Relaxed structures from a DFT study of a regular Al-O bond near the interface of amorphous Al2O3 on amorphous InGaZnO4

They can include metastable forms and reference structures, such as a clean host or a free molecule. Learned potentials proposed many of the starting structures, and made any amorphous part.

A reaction's end (Al52Ga20H2In20O158Zn20), relaxed in r2SCAN:
272
Lattice="11 0 0 0 11 0 0 0 25.6374" pbc="T T T"
H 9.982 0.714 0.222
Al 0.705 0.766 0.277
Ga 8.306 3.673 0.265
O 7.639 9.509 0.259
O 0.453 9.91 0.375
In 2.569 3.929 0.509
Zn 6.898 0.263 0.604
Zn 3.715 0.45 0.732
O 5.755 7.183 0.659
O 8.99 5.275 1.018
Ga 5.733 5.278 1.085
In 10.948 6.116 1.102
In 3.641 7.479 1.085
O 1.442 7.611 1.101
In 9.485 9.145 1.129
O 5.898 3.222 1.173
O 3.876 5.363 1.307
O 3.189 2.181 1.616
O 3.387 9.7 1.605
O 9.041 2.649 1.652
Zn 10.913 2.92 1.718
Zn 1.555 9.412 1.978
O 5.621 0.289 2.126
O 0.679 1.076 2.084
O 0.945 4.469 2.18
Ga 5.736 2.066 2.544
O 9.706 7.483 2.539
O 8.951 10.54 2.654
O 6.45 5.534 2.87
Zn 8.49 5.709 2.888
O 4.4 7.665 3.116
Ga 10.518 0.28 3.266
Ga 2.815 1.947 3.385
In 4.401 9.86 3.461
Zn 8.787 2.782 3.567
O 0.486 9.645 3.578
O 1.163 6.709 3.739
O 7.112 1.913 3.793
O 4.594 2.644 3.899
Zn 5.047 4.651 3.99
Ga 1.395 4.853 3.962
Ga 10.777 7.889 4.012
O 2.989 0.3 4.141
O 9.31 4.485 4.242
Zn 2.987 7.088 4.328
In 6.141 7.32 4.307
O 1.673 2.967 4.36
O 6.202 9.406 4.361
In 7.614 10.899 4.367
O 10.06 1.431 4.619
O 3.256 5.147 4.569
O 8.001 6.91 5.092
Zn 1.733 10.114 5.063
O 3.115 8.802 5.176
Ga 5.732 2.339 5.492
O 6.226 4.143 5.521
Zn 0.104 2.874 5.641
O 10.729 8.044 5.807
O 8.904 10.082 5.788
O 0.843 4.83 5.861
In 8.296 4.974 5.975
O 6.7 0.904 6.071
O 5.139 6.78 6.123
In 2.795 3.942 6.319
O 4.149 2.24 6.569
In 8.769 8.193 6.736
Zn 0.348 6.445 6.752
O 0.969 10.673 6.763
In 9.916 0.488 6.905
In 3.995 8.242 6.994
Zn 2.764 0.848 7.102
O 9.726 2.608 7.12
O 1.487 2.465 7.168
Zn 5.656 5.332 7.374
O 9.47 6.204 7.418
O 4.237 10.342 7.384
O 1.847 7.567 7.61
O 7.43 4.428 7.812
O 7.032 8.771 7.84
In 6.415 10.806 7.792
Ga 0.885 9.159 7.857
O 3.982 4.457 7.98
O 8.427 0.386 8.445
Ga 4.373 2.68 8.519
O 10.174 8.887 8.502
In 8.049 2.557 8.553
O 6.04 1.875 8.663
In 0.239 3.066 8.773
Zn 8.539 5.518 9.042
O 3.313 1.137 9.104
O 4.229 8.271 9.115
O 10.905 1.034 9.325
O 5.929 6.062 9.285
O 1.966 9.697 9.342
Ga 3.881 10.165 9.279
Zn 2.26 7.539 9.591
O 9.45 3.835 9.672
In 6.33 8.104 9.687
O 5.664 10.395 9.949
Zn 1.605 0.5 9.983
O 1.652 3.914 10.012
Ga 9.993 7.938 10.11
O 8.324 7.076 10.236
Ga 4.694 5.25 10.348
In 9.356 0.199 10.441
O 4.504 3.386 10.374
O 0.481 6.937 10.414
Zn 5.989 1.384 10.576
O 7.923 1.73 10.688
O 3.188 6.348 10.783
Ga 2.839 3 11.169
O 9.735 9.362 11.314
O 2.098 1.389 11.593
In 1.196 5.336 11.624
In 9.145 3.047 11.715
O 3.424 9.326 11.777
O 5.412 5.886 12.032
Zn 7.498 6.364 11.987
Ga 4.227 7.473 11.969
O 5.932 8.413 11.99
O 5.162 1.215 12.274
O 10.964 3.666 12.303
Zn 5.081 10.296 12.266
O 10.066 1.001 12.468
O 8.098 4.646 12.465
O 2.795 4.173 12.566
Ga 0.868 1.259 12.922
Ga 9.805 8.944 13.13
O 8.318 7.766 13.272
Ga 2.3 9.119 13.255
Zn 4.333 4.845 13.427
O 0.55 8.29 13.407
O 3.234 7.355 13.488
O 0.555 5.631 13.65
Ga 5.948 2.007 13.685
O 7.814 2.199 13.762
Ga 6.699 8.448 13.809
O 1.516 10.762 13.8
O 5.863 3.81 14.026
O 6.282 10.21 14.049
Al 0.037 4.011 14.1
Al 7.715 4.089 14.09
O 0.757 2.377 14.343
Al 0.639 7.014 14.649
O 9.518 9.981 14.619
In 9.321 1.091 14.775
O 9.395 3.849 14.868
O 7.424 5.607 15.059
O 3.113 9.265 15.052
O 5.704 7.624 15.229
O 4.104 5.705 15.319
Al 3.629 7.533 15.3
O 5.321 1.454 15.373
Al 1.927 10.472 15.536
O 10.21 7.278 15.632
O 1.968 6.798 15.741
Al 6.188 10.937 15.659
O 3.038 3.396 15.758
Al 5.79 5.729 15.843
O 0.664 4.266 15.998
Al 2.441 5.058 16.048
Al 8.646 6.516 16.016
Al 1.362 2.518 16.055
Al 9.828 9.014 16.146
O 7.824 0.341 16.214
O 2.208 1.001 16.266
O 8.155 8.26 16.32
O 0.505 9.688 16.309
Al 4.575 2.782 16.364
O 10.481 1.897 16.51
Al 9.753 3.593 16.683
O 5.703 4.13 16.778
O 5.527 9.764 16.783
Al 6.499 8.232 16.933
O 8.029 2.858 17.248
O 8.902 5.188 17.197
O 3.94 7.687 17.276
O 6.604 6.41 17.392
Al 7.236 4.382 17.633
O 2.745 10.201 17.701
Al 7.867 1.193 17.76
O 2.503 5.218 17.825
Al 4.186 9.33 17.834
O 4.245 1.955 17.874
O 1.514 2.603 18.024
Al 1.013 9.619 18.013
Al 2.604 1.067 18.102
Al 2.704 6.892 18.304
O 10.133 9.113 18.384
O 10.3 3.544 18.494
O 1.353 7.987 18.529
O 6.448 0.575 18.618
Al 10.858 1.809 18.613
Al 1.141 4.322 18.634
O 9.291 0.843 18.735
O 6.747 8.539 18.705
O 0.846 0.223 18.782
O 0.109 5.777 18.839
Al 9.448 5.088 19.208
Al 7.198 6.826 19.155
Al 10.696 7.463 19.238
O 7.459 4.796 19.344
O 8.941 6.882 19.333
Al 5.061 1.559 19.41
O 4.546 9.379 19.618
Al 9.459 10.299 19.564
Al 6.366 10.012 19.771
O 3.295 0.929 19.859
O 3.42 6.771 19.927
O 1.858 4.256 20.333
O 5.924 6.443 20.343
O 0.437 1.916 20.427
O 5.899 2.88 20.364
O 7.991 10.211 20.47
Al 0.985 0.204 20.676
Al 4.819 7.808 20.731
O 5.532 0.415 20.84
Al 6.122 4.683 20.787
O 2.083 9.764 20.822
O 9.786 4.747 20.932
Al 3.742 10.523 20.918
Al 2.928 5.498 21.045
O 0.134 7.485 20.966
O 10.48 10.299 20.954
O 6.173 8.854 21.445
Al 1.284 3 21.466
O 4.348 4.609 21.636
Al 6.507 1.757 21.703
Al 0.058 5.799 21.826
Al 1.686 8.172 21.76
O 3.612 8.238 22.015
O 8.158 2.442 22.088
Al 7.6 9.647 22.099
O 1.819 6.284 22.165
O 7.18 4.922 22.283
Al 8.863 4.239 22.372
O 0.984 0.424 22.519
O 2.665 2.442 22.505
O 0.434 3.96 22.642
Al 10.59 10.157 22.73
O 3.849 10.937 22.732
Al 4.097 3.398 22.913
O 9.053 8.992 22.875
O 7.002 0.186 22.954
O 5.587 2.456 23.071
O 9.78 5.945 23.093
Al 2.435 0.833 23.336
O 0.772 8.844 23.267
Al 8.445 1.67 23.647
O 5.038 6.465 23.611
Al 4.182 7.944 23.639
O 9.671 0.415 23.722
Al 6.585 5.782 23.723
Al 5.352 10.854 23.677
Al 9.286 7.463 23.778
O 9.302 3.47 24.137
O 7.6 7.169 24.232
O 5.428 9.158 24.236
Al 0.094 3.833 24.339
O 4.048 3.509 24.674
H 9.886 0.478 24.808
O 2.879 8.102 24.774
O 2.243 0.544 25.03
Al 5.696 2.694 24.997
Al 1.1 8.423 25.026
O 5.206 0.849 25.131
O 7.478 1.965 25.123
O 6.689 4.587 25.066
O 0.971 5.1 25.181
O 10.281 7.748 25.235
Al 6.608 8.252 25.231
O 0.651 2.553 25.447

A reaction's end (Al52Ga20H2In20O158Zn20), relaxed in r2SCAN:
272
Lattice="11 0 0 0 11 0 0 0 25.6374" pbc="T T T"
O 0.257 9.916 0.25
Ga 8.266 3.745 0.281
O 7.565 9.446 0.291
H 9.027 0.362 0.422
In 2.572 3.945 0.509
Zn 6.807 0.205 0.571
O 5.684 7.171 0.63
Zn 3.59 0.52 0.68
H 8.997 0.897 0.955
O 8.962 5.324 1.026
Ga 5.686 5.297 1.089
In 10.951 6.12 1.139
In 3.571 7.514 1.088
O 1.381 7.704 1.116
In 9.404 9.054 1.149
O 5.878 3.235 1.175
O 3.831 5.386 1.337
O 3.08 2.196 1.617
O 9.037 2.693 1.629
O 3.356 9.76 1.558
Zn 10.958 2.863 1.669
O 0.403 0.946 1.78
Zn 1.486 9.629 1.828
O 5.639 0.308 2.148
O 0.908 4.449 2.186
Ga 5.83 2.075 2.552
O 9.71 7.454 2.561
O 8.918 10.375 2.777
O 6.423 5.567 2.87
Zn 8.467 5.731 2.897
O 4.385 7.714 3.095
Ga 10.475 0.247 3.205
Ga 2.901 1.995 3.416
In 4.399 9.893 3.413
O 0.521 9.668 3.534
Zn 8.848 2.798 3.559
O 1.169 6.694 3.716
O 7.165 1.926 3.822
O 4.646 2.662 3.88
Zn 5.045 4.681 4.004
Ga 1.378 4.84 3.963
Ga 10.825 7.92 3.982
O 2.991 0.319 4.111
O 9.293 4.521 4.237
Zn 2.982 7.102 4.312
In 6.124 7.361 4.305
O 1.694 2.961 4.359
O 6.166 9.444 4.405
In 7.629 10.903 4.435
O 10.098 1.466 4.508
O 3.247 5.154 4.569
Zn 1.736 10.134 5.03
O 7.979 6.941 5.095
O 3.102 8.808 5.178
Ga 5.747 2.357 5.506
O 6.218 4.163 5.531
Zn 0.117 2.795 5.636
O 10.745 8.056 5.782
O 0.822 4.805 5.854
O 8.928 10.131 5.875
In 8.283 5.002 5.962
O 6.707 0.93 6.106
O 5.134 6.778 6.113
In 2.783 3.953 6.322
O 4.144 2.248 6.553
Zn 0.342 6.439 6.715
In 8.775 8.205 6.723
O 1.011 10.662 6.762
In 4.006 8.251 6.979
In 9.965 0.426 7.091
Zn 2.778 0.839 7.095
O 9.732 2.546 7.126
O 1.49 2.455 7.166
Zn 5.652 5.333 7.373
O 9.471 6.222 7.405
O 4.246 10.345 7.392
O 1.861 7.532 7.596
O 7.442 4.432 7.804
O 7.029 8.771 7.839
Ga 0.918 9.125 7.82
In 6.407 10.807 7.811
O 3.975 4.457 7.98
O 8.387 0.372 8.525
In 8.039 2.558 8.545
Ga 4.359 2.68 8.515
O 10.197 8.903 8.47
O 6.028 1.886 8.667
In 0.24 3.061 8.762
Zn 8.55 5.524 9.029
O 3.3 1.139 9.099
O 4.234 8.266 9.108
O 10.883 1.001 9.288
O 5.928 6.05 9.284
O 1.97 9.681 9.329
Ga 3.877 10.158 9.285
Zn 2.265 7.524 9.577
O 9.459 3.837 9.655
In 6.33 8.094 9.68
Zn 1.59 0.481 9.965
O 1.651 3.902 10.006
O 5.644 10.408 9.97
Ga 10 7.95 10.079
O 8.331 7.083 10.22
O 4.497 3.379 10.375
Ga 4.692 5.243 10.352
O 0.478 6.934 10.394
In 9.33 0.227 10.493
Zn 5.969 1.422 10.585
O 7.903 1.774 10.705
O 3.184 6.343 10.783
Ga 2.831 2.984 11.169
O 9.749 9.366 11.292
O 2.074 1.373 11.576
In 1.199 5.335 11.612
In 9.148 3.08 11.705
O 3.419 9.327 11.78
O 5.408 5.887 12.029
Zn 7.493 6.375 11.98
Ga 4.223 7.475 11.968
O 5.93 8.412 11.982
Zn 5.084 10.303 12.242
O 5.144 1.225 12.284
O 10.972 3.663 12.294
O 10.067 1.012 12.461
O 8.102 4.665 12.466
O 2.795 4.165 12.56
Ga 0.872 1.243 12.931
Ga 9.809 8.932 13.098
O 8.312 7.776 13.254
Ga 2.304 9.123 13.268
Zn 4.329 4.844 13.428
O 0.551 8.286 13.401
O 3.238 7.357 13.491
O 0.557 5.626 13.636
Ga 5.939 2.012 13.694
O 7.804 2.2 13.761
Ga 6.693 8.456 13.801
O 1.512 10.756 13.825
O 5.866 3.818 14.021
O 6.277 10.216 14.046
Al 0.048 4.004 14.094
Al 7.717 4.091 14.086
O 0.779 2.377 14.337
Al 0.64 7.004 14.639
O 9.517 9.994 14.568
In 9.31 1.105 14.779
O 9.403 3.83 14.856
O 7.433 5.608 15.053
O 3.098 9.255 15.068
O 5.711 7.626 15.225
O 4.109 5.704 15.32
Al 3.627 7.527 15.305
O 5.327 1.458 15.388
O 10.199 7.277 15.604
Al 1.92 10.463 15.572
O 1.965 6.788 15.733
Al 6.189 10.936 15.662
O 3.047 3.393 15.768
Al 5.798 5.727 15.837
O 0.668 4.261 15.989
Al 2.444 5.053 16.05
Al 8.637 6.52 16.031
Al 1.373 2.512 16.058
Al 9.818 9.021 16.064
O 7.832 0.324 16.216
O 2.223 1 16.278
O 8.163 8.278 16.321
O 0.469 9.698 16.337
Al 4.579 2.777 16.389
O 10.49 1.889 16.502
Al 9.765 3.586 16.674
O 5.711 4.131 16.777
O 5.519 9.764 16.781
Al 6.502 8.24 16.933
O 8.038 2.839 17.235
O 8.91 5.176 17.186
O 3.943 7.68 17.273
O 6.628 6.416 17.374
Al 7.249 4.362 17.623
O 2.728 10.189 17.701
Al 7.875 1.176 17.767
O 2.502 5.215 17.825
Al 4.178 9.325 17.837
O 4.263 1.961 17.907
O 1.519 2.604 18.025
Al 0.988 9.612 18.049
Al 2.614 1.067 18.122
Al 2.712 6.886 18.308
O 10.303 3.543 18.483
O 1.357 7.97 18.523
O 10.166 9.122 18.502
O 6.456 0.557 18.623
Al 10.86 1.81 18.619
Al 1.145 4.32 18.641
O 6.742 8.53 18.705
O 0.849 0.232 18.799
O 9.295 0.842 18.754
O 0.111 5.771 18.862
Al 7.195 6.818 19.149
Al 9.447 5.08 19.203
Al 10.69 7.465 19.247
O 7.46 4.778 19.329
O 8.936 6.868 19.316
Al 5.091 1.543 19.45
O 4.542 9.365 19.62
Al 9.464 10.318 19.629
Al 6.364 9.998 19.782
O 3.309 0.916 19.872
O 3.434 6.762 19.925
O 1.864 4.259 20.334
O 5.931 6.42 20.338
O 0.434 1.941 20.421
O 5.968 2.838 20.413
O 7.981 10.192 20.491
Al 0.968 0.221 20.688
Al 4.824 7.788 20.738
Al 6.135 4.653 20.778
O 2.05 9.767 20.81
O 5.55 0.387 20.859
O 9.771 4.739 20.928
Al 3.73 10.494 20.92
Al 2.932 5.499 21.045
O 0.105 7.501 20.975
O 10.44 10.383 21.051
Al 1.283 3.011 21.47
O 6.182 8.812 21.451
O 4.359 4.599 21.615
Al 6.58 1.702 21.785
Al 0.045 5.812 21.807
Al 1.652 8.196 21.759
O 3.595 8.264 22
O 1.811 6.3 22.148
Al 7.587 9.634 22.12
O 8.249 2.373 22.198
O 7.18 4.886 22.281
Al 8.864 4.226 22.373
O 1.014 0.482 22.495
O 2.679 2.478 22.499
O 0.426 3.988 22.632
O 3.845 10.94 22.725
Al 10.602 10.264 22.842
Al 4.121 3.406 22.906
O 6.982 0.128 22.98
O 9.049 9.091 22.973
O 5.596 2.451 23.082
O 9.774 5.973 23.074
Al 2.462 0.87 23.305
O 0.753 8.877 23.265
O 5.015 6.461 23.564
Al 4.132 7.926 23.63
Al 6.564 5.778 23.695
Al 5.335 10.834 23.68
Al 8.691 1.743 23.811
Al 9.268 7.487 23.769
O 10 0.553 24.093
O 9.303 3.557 24.168
O 7.569 7.179 24.185
O 5.364 9.142 24.245
Al 0.09 3.912 24.328
O 4.049 3.509 24.675
O 2.816 8.055 24.758
O 2.144 0.542 24.968
Al 5.711 2.692 24.984
Al 1.03 8.406 25.008
O 5.171 0.846 25.135
O 7.475 2.009 25.107
O 6.66 4.62 25.072
O 1.001 5.121 25.205
O 10.251 7.678 25.238
Al 6.551 8.22 25.205
O 0.524 2.555 25.364
Al 0.44 0.734 25.52

A reaction's end (Al52Ga20H2In20O158Zn20), relaxed in r2SCAN:
272
Lattice="11 0 0 0 11 0 0 0 25.6374" pbc="T T T"
Al 0.58 0.9 0.133
O 7.661 9.547 0.126
O 0.29 10.025 0.274
Ga 8.297 3.761 0.37
In 2.6 3.968 0.495
Zn 6.923 0.279 0.659
Zn 3.611 0.54 0.683
O 5.749 7.234 0.695
Ga 5.72 5.329 1.093
O 8.988 5.358 1.107
In 3.598 7.548 1.084
O 1.389 7.778 1.129
In 9.45 9.148 1.109
O 5.895 3.236 1.183
In 10.966 6.193 1.174
O 3.865 5.421 1.293
O 3.365 9.815 1.595
O 3.204 2.211 1.651
O 9.073 2.716 1.704
Zn 10.948 2.994 1.722
Zn 1.494 9.637 1.881
O 0.573 1.098 1.961
O 0.967 4.537 2.19
O 5.805 0.288 2.299
O 8.868 10.623 2.549
Ga 5.759 2.108 2.572
O 9.679 7.566 2.555
O 6.419 5.566 2.884
Zn 8.476 5.811 2.974
O 4.34 7.718 3.1
Ga 10.435 0.343 3.194
Ga 2.84 2.015 3.425
O 0.442 9.74 3.535
In 4.335 9.899 3.48
Zn 8.816 2.861 3.609
O 1.111 6.75 3.723
O 7.124 2.047 3.845
O 4.599 2.689 3.918
Zn 5.024 4.692 4.005
Ga 1.371 4.897 3.986
Ga 10.774 7.986 4.001
O 2.953 0.359 4.165
In 7.473 10.937 4.244
O 9.354 4.553 4.283
Zn 2.933 7.134 4.308
In 6.084 7.345 4.308
O 1.641 3.013 4.35
O 6.099 9.416 4.441
O 10.076 1.469 4.597
O 3.234 5.195 4.579
O 7.973 6.925 5.036
Zn 1.666 10.183 5.059
O 3.034 8.848 5.158
Ga 5.745 2.404 5.514
O 6.204 4.218 5.548
O 8.822 10.093 5.635
Zn 0.126 2.927 5.666
O 10.706 8.114 5.797
O 0.858 4.893 5.894
O 6.674 0.925 6.039
In 8.291 5.013 5.99
O 5.096 6.819 6.123
In 2.803 4.027 6.37
O 4.156 2.316 6.585
In 9.825 0.525 6.721
In 8.736 8.243 6.688
Zn 0.323 6.515 6.755
O 0.896 10.734 6.757
In 3.945 8.292 6.967
Zn 2.763 0.905 7.098
O 9.738 2.633 7.099
O 1.506 2.517 7.176
Zn 5.66 5.379 7.374
O 9.439 6.267 7.404
O 4.205 10.389 7.352
O 1.81 7.637 7.608
O 7.436 4.439 7.819
O 7.03 8.801 7.818
In 6.411 10.831 7.76
Ga 0.848 9.236 7.873
O 3.998 4.506 8.032
O 8.458 0.408 8.372
Ga 4.391 2.708 8.54
O 10.147 8.926 8.52
In 8.073 2.568 8.552
O 6.058 1.893 8.662
In 0.248 3.074 8.789
Zn 8.537 5.539 9.042
O 3.324 1.165 9.105
O 4.218 8.309 9.084
O 5.936 6.101 9.269
O 1.961 9.74 9.34
Ga 3.883 10.2 9.251
O 10.932 1.101 9.444
Zn 2.254 7.58 9.585
O 9.456 3.854 9.667
In 6.324 8.14 9.674
O 5.679 10.408 9.9
Zn 1.634 0.524 10.031
O 1.671 3.932 10.013
Ga 9.988 7.944 10.111
O 8.319 7.091 10.234
Ga 4.686 5.272 10.309
In 9.368 0.166 10.391
O 4.519 3.404 10.386
O 0.481 6.948 10.404
Zn 6.016 1.365 10.574
O 7.955 1.7 10.666
O 3.193 6.377 10.76
Ga 2.851 3.022 11.183
O 9.741 9.365 11.325
O 2.149 1.403 11.634
In 1.198 5.351 11.622
In 9.171 3.017 11.71
O 3.42 9.329 11.78
O 5.423 5.897 12.004
Zn 7.502 6.342 11.972
Ga 4.235 7.48 11.959
O 5.93 8.434 11.977
O 5.182 1.21 12.269
O 10.985 3.657 12.293
Zn 5.059 10.299 12.309
O 8.114 4.623 12.446
O 10.074 0.999 12.523
O 2.802 4.208 12.566
Ga 0.886 1.257 12.935
Ga 9.808 8.935 13.143
O 8.321 7.75 13.26
Ga 2.301 9.105 13.259
Zn 4.354 4.862 13.408
O 0.555 8.277 13.408
O 3.246 7.342 13.48
Ga 5.944 2.01 13.692
O 0.551 5.626 13.65
O 7.807 2.186 13.76
Ga 6.705 8.434 13.798
O 1.531 10.753 13.804
O 5.873 3.816 14.014
O 6.277 10.193 14.05
Al 0.059 3.997 14.092
Al 7.734 4.071 14.075
O 0.827 2.395 14.339
O 9.523 9.952 14.642
Al 0.645 7.004 14.656
In 9.32 1.064 14.758
O 9.417 3.819 14.853
O 7.446 5.584 15.049
O 3.133 9.25 15.049
O 5.713 7.597 15.217
O 4.114 5.688 15.315
Al 3.643 7.514 15.293
O 5.321 1.439 15.378
Al 1.954 10.465 15.534
O 10.225 7.261 15.649
O 1.981 6.782 15.739
Al 6.189 10.918 15.659
O 3.057 3.382 15.782
Al 5.804 5.691 15.824
O 0.675 4.251 16.013
Al 2.455 5.041 16.048
Al 8.659 6.497 16.013
Al 1.389 2.501 16.057
O 7.824 0.324 16.205
Al 9.84 8.993 16.183
O 2.25 0.989 16.273
O 8.156 8.232 16.312
O 0.535 9.669 16.294
Al 4.586 2.756 16.391
O 10.506 1.872 16.495
Al 9.776 3.57 16.668
O 5.722 4.101 16.767
O 5.537 9.736 16.777
Al 6.504 8.197 16.92
O 8.048 2.834 17.233
O 8.919 5.163 17.188
O 3.943 7.662 17.273
O 6.615 6.371 17.38
Al 7.257 4.359 17.615
Al 7.87 1.173 17.75
O 2.766 10.186 17.704
O 2.506 5.199 17.826
Al 4.199 9.302 17.83
O 4.286 1.953 17.921
O 1.529 2.577 18.028
Al 1.037 9.602 17.992
Al 2.638 1.056 18.118
Al 2.703 6.872 18.298
O 10.113 9.079 18.309
O 10.31 3.513 18.489
O 1.353 7.974 18.532
O 6.464 0.538 18.618
Al 10.867 1.777 18.593
Al 1.143 4.295 18.621
O 9.299 0.811 18.717
O 6.74 8.493 18.693
O 0.858 0.197 18.77
O 0.109 5.748 18.837
Al 9.45 5.052 19.206
Al 7.193 6.782 19.151
Al 10.694 7.434 19.22
O 7.479 4.749 19.333
O 8.939 6.853 19.335
Al 5.116 1.528 19.464
Al 9.437 10.251 19.513
O 4.535 9.334 19.611
Al 6.357 9.967 19.759
O 3.301 0.914 19.878
O 3.412 6.729 19.924
O 1.848 4.222 20.329
O 5.913 6.36 20.326
O 0.428 1.88 20.426
O 6.027 2.784 20.46
O 7.988 10.172 20.456
Al 0.978 0.168 20.654
Al 4.815 7.746 20.707
O 5.53 0.344 20.843
Al 6.16 4.607 20.798
O 9.786 4.711 20.937
O 0.149 7.446 20.948
O 2.098 9.753 20.852
O 10.504 10.195 20.866
Al 3.765 10.504 20.921
Al 2.946 5.44 21.038
O 6.179 8.744 21.392
Al 1.268 2.975 21.462
O 4.361 4.527 21.624
Al 1.713 8.12 21.739
Al 0.069 5.772 21.798
Al 6.63 1.636 21.852
O 3.616 8.177 22.01
Al 7.563 9.56 22.062
O 1.831 6.235 22.151
O 8.276 2.395 22.338
O 7.199 4.883 22.304
Al 8.89 4.211 22.407
O 0.873 0.392 22.528
O 2.647 2.394 22.492
Al 10.573 10.021 22.626
O 0.437 3.94 22.657
O 9.031 8.848 22.787
O 3.808 10.901 22.754
O 6.885 0.016 22.928
Al 4.112 3.314 22.909
O 5.602 2.379 23.116
O 9.812 5.892 23.108
O 0.766 8.784 23.231
Al 2.37 0.786 23.293
O 9.438 0.141 23.539
O 5.009 6.408 23.647
Al 4.146 7.885 23.646
Al 6.569 5.749 23.727
Al 5.302 10.805 23.722
Al 9.269 7.394 23.782
Al 8.833 1.809 23.965
H 8.837 10.559 24.03
O 7.579 7.138 24.235
O 9.395 3.57 24.288
O 5.364 9.103 24.253
Al 0.169 4.027 24.373
O 4.075 3.482 24.672
O 2.833 8.097 24.772
O 2.16 0.579 24.991
Al 5.729 2.659 25.01
Al 1.045 8.446 25.009
O 6.715 4.608 25.108
O 5.212 0.808 25.2
O 7.515 1.967 25.178
O 1.019 5.304 25.197
O 10.253 7.752 25.226
Al 6.591 8.248 25.212
H 9.995 1.265 25.373
O 0.819 2.757 25.47
